Relaxed structures: Na3VTe4

Hydrostatic pressure was applied to Na3VTe4. The atoms and the lattice relaxed at each pressure.

Na3VTe4 (R3m), relaxed in LDA (VASP):
{"group": "R3m", "cell": {"a": 10.834, "c": 6.605}, "sites": [["Na", "9b", 0.167, 0.3341, 0.3321], ["Te", "3a", 0, 0, 0.6239], ["Te", "9b", 0.2079, 0.4158, 0.7929], ["V", "3a", 0, 0, 0.0011]]}

Na3VTe4 (R3m), relaxed in BEEF-vdW (VASP):
{"group": "R3m", "cell": {"a": 11.245, "c": 6.889}, "sites": [["Na", "9b", 0, 0.5, 0.0001], ["Te", "3a", 0, 0, 0.6309], ["Te", "9b", 0.2103, 0.4206, 0.7896], ["V", "3a", 0, 0, 0]]}

Na3VTe4 (R3m), relaxed in sX-LDA (VASP):
{"group": "R3m", "cell": {"a": 10.933, "c": 6.661}, "sites": [["Na", "9b", 0.1671, 0.3342, 0.332], ["Te", "3a", 0, 0, 0.6312], ["Te", "9b", 0.2103, 0.4207, 0.7906], ["V", "3a", 0, 0, 0.0011]]}

Na3VTe4 (R3m), at 1.5 GPa, relaxed in PBEsol (our DFT code):
{"group": "R3m", "cell": {"a": 10.759, "c": 6.588}, "sites": [["Na", "9b", 0.1667, 0.3334, 0.3333], ["Te", "3a", 0, 0, 0.62], ["Te", "9b", 0.2066, 0.4133, 0.7934], ["V", "3a", 0, 0, 0]]}

Na3VTe4 (R3m), at 1.5 GPa, relaxed in LDA (VASP):
{"group": "R3m", "cell": {"a": 10.617, "c": 6.508}, "sites": [["Na", "9b", 0.0002, 0.5001, 0.0003], ["Te", "3a", 0, 0, 0.6172], ["Te", "9b", 0.2058, 0.4115, 0.7941], ["V", "3a", 0, 0, 0.9997]]}

Na3VTe4 (R3m), at 1.5 GPa, relaxed in BEEF-vdW (VASP):
{"group": "R3m", "cell": {"a": 11.006, "c": 6.741}, "sites": [["Na", "9b", 0.1667, 0.3334, 0.3333], ["Te", "3a", 0, 0, 0.624], ["Te", "9b", 0.208, 0.416, 0.792], ["V", "3a", 0, 0, 0.9999]]}

Na3VTe4 (R3m), at 1.5 GPa, relaxed in r2SCAN (GPAW):
{"group": "R3m", "cell": {"a": 10.943, "c": 6.692}, "sites": [["Na", "9b", 0.1668, 0.3336, 0.3329], ["Te", "3a", 0, 0, 0.6263], ["Te", "9b", 0.2087, 0.4175, 0.7915], ["V", "3a", 0, 0, 0.0004]]}

Na3VTe4 (R3m), at 1.5 GPa, relaxed in HSE06 (VASP):
{"group": "R3m", "cell": {"a": 10.935, "c": 6.682}, "sites": [["Na", "9b", 0.1668, 0.3337, 0.3328], ["Te", "3a", 0, 0, 0.6285], ["Te", "9b", 0.2094, 0.4189, 0.7909], ["V", "3a", 0, 0, 0.0005]]}

Na3VTe4 (R3m), at 1.5 GPa, relaxed in sX-LDA (VASP):
{"group": "R3m", "cell": {"a": 10.72, "c": 6.547}, "sites": [["Na", "9b", 0.1668, 0.3337, 0.3327], ["Te", "3a", 0, 0, 0.625], ["Te", "9b", 0.2083, 0.4166, 0.7921], ["V", "3a", 0, 0, 0.0006]]}

Na3VTe4 (started in R3m), at 3 GPa, relaxed in PBEsol (our DFT code):
{"group": "I-43m", "cell": {"a": 7.486}, "sites": [["Na", "6b", 0, 0, 0.5], ["Te", "8c", 0.1928, 0.1928, 0.8072], ["V", "2a", 0, 0, 0]]}

Na3VTe4 (started in R3m), at 3 GPa, relaxed in LDA (VASP):
{"group": "I-43m", "cell": {"a": 7.401}, "sites": [["Na", "6b", 0, 0, 0.5], ["Te", "8c", 0.1938, 0.1938, 0.8062], ["V", "2a", 0, 0, 0]]}

Na3VTe4 (started in R3m), at 3 GPa, relaxed in BEEF-vdW (VASP):
{"group": "I-43m", "cell": {"a": 7.653}, "sites": [["Na", "6b", 0, 0, 0.5], ["Te", "8c", 0.1907, 0.1907, 0.8093], ["V", "2a", 0, 0, 0]]}

Na3VTe4 (started in R3m), at 3 GPa, relaxed in r2SCAN (GPAW):
{"group": "I-43m", "cell": {"a": 7.606}, "sites": [["Na", "6b", 0, 0, 0.5], ["Te", "8c", 0.1896, 0.1896, 0.8104], ["V", "2a", 0, 0, 0]]}

Na3VTe4 (started in R3m), at 3 GPa, relaxed in HSE06 (VASP):
{"group": "I-43m", "cell": {"a": 7.594}, "sites": [["Na", "6b", 0, 0, 0.5], ["Te", "8c", 0.1886, 0.1886, 0.8114], ["V", "2a", 0, 0, 0]]}

Na3VTe4 (started in R3m), at 3 GPa, relaxed in sX-LDA (VASP):
{"group": "I-43m", "cell": {"a": 7.462}, "sites": [["Na", "6b", 0, 0, 0.5], ["Te", "8c", 0.1899, 0.1899, 0.8101], ["V", "2a", 0, 0, 0]]}

Na3VTe4 (started in R3m), at 4.5 GPa, relaxed in PBEsol (our DFT code):
{"group": "I-43m", "cell": {"a": 7.386}, "sites": [["Na", "6b", 0, 0, 0.5], ["Te", "8c", 0.1951, 0.1951, 0.8049], ["V", "2a", 0, 0, 0]]}

Na3VTe4 (started in R3m), at 4.5 GPa, relaxed in LDA (VASP):
{"group": "I-43m", "cell": {"a": 7.31}, "sites": [["Na", "6b", 0, 0, 0.5], ["Te", "8c", 0.196, 0.196, 0.804], ["V", "2a", 0, 0, 0]]}

Na3VTe4 (started in R3m), at 4.5 GPa, relaxed in BEEF-vdW (VASP):
{"group": "I-43m", "cell": {"a": 7.545}, "sites": [["Na", "6b", 0, 0, 0.5], ["Te", "8c", 0.193, 0.193, 0.807], ["V", "2a", 0, 0, 0]]}

Na3VTe4 (started in R3m), at 4.5 GPa, relaxed in r2SCAN (GPAW):
{"group": "I-43m", "cell": {"a": 7.501}, "sites": [["Na", "6b", 0, 0, 0.5], ["Te", "8c", 0.1918, 0.1918, 0.8082], ["V", "2a", 0, 0, 0]]}

Na3VTe4 (started in R3m), at 4.5 GPa, relaxed in HSE06 (VASP):
{"group": "I-43m", "cell": {"a": 7.491}, "sites": [["Na", "6b", 0, 0, 0.5], ["Te", "8c", 0.1908, 0.1908, 0.8092], ["V", "2a", 0, 0, 0]]}

Na3VTe4 (started in R3m), at 4.5 GPa, relaxed in sX-LDA (VASP):
{"group": "I-43m", "cell": {"a": 7.368}, "sites": [["Na", "6b", 0, 0, 0.5], ["Te", "8c", 0.1919, 0.1919, 0.8081], ["V", "2a", 0, 0, 0]]}

Na3VTe4 (R3m), at 6 GPa, relaxed in PBEsol (our DFT code):
{"group": "R3m", "cell": {"a": 10.328, "c": 6.321}, "sites": [["Na", "9b", 0.1667, 0.3334, 0.3332], ["Te", "3a", 0, 0, 0.6059], ["Te", "9b", 0.202, 0.4039, 0.7981], ["V", "3a", 0, 0, 0.0001]]}

Na3VTe4 (R3m), at 6 GPa, relaxed in LDA (VASP):
{"group": "R3m", "cell": {"a": 10.226, "c": 6.267}, "sites": [["Na", "9b", 0.0001, 0.5, 0.0002], ["Te", "3a", 0, 0, 0.6042], ["Te", "9b", 0.2014, 0.4029, 0.7985], ["V", "3a", 0, 0, 0.9998]]}

Na3VTe4 (R3m), at 6 GPa, relaxed in r2SCAN (GPAW):
{"group": "R3m", "cell": {"a": 10.488, "c": 6.415}, "sites": [["Na", "9b", 0.1667, 0.3335, 0.3331], ["Te", "3a", 0, 0, 0.6127], ["Te", "9b", 0.2042, 0.4084, 0.7959], ["V", "3a", 0, 0, 0.0002]]}

Na3VTe4 (R3m), at 6 GPa, relaxed in HSE06 (VASP):
{"group": "R3m", "cell": {"a": 10.479, "c": 6.397}, "sites": [["Na", "9b", 0.1669, 0.3338, 0.3326], ["Te", "3a", 0, 0, 0.6149], ["Te", "9b", 0.205, 0.4099, 0.7955], ["V", "3a", 0, 0, 0.0006]]}
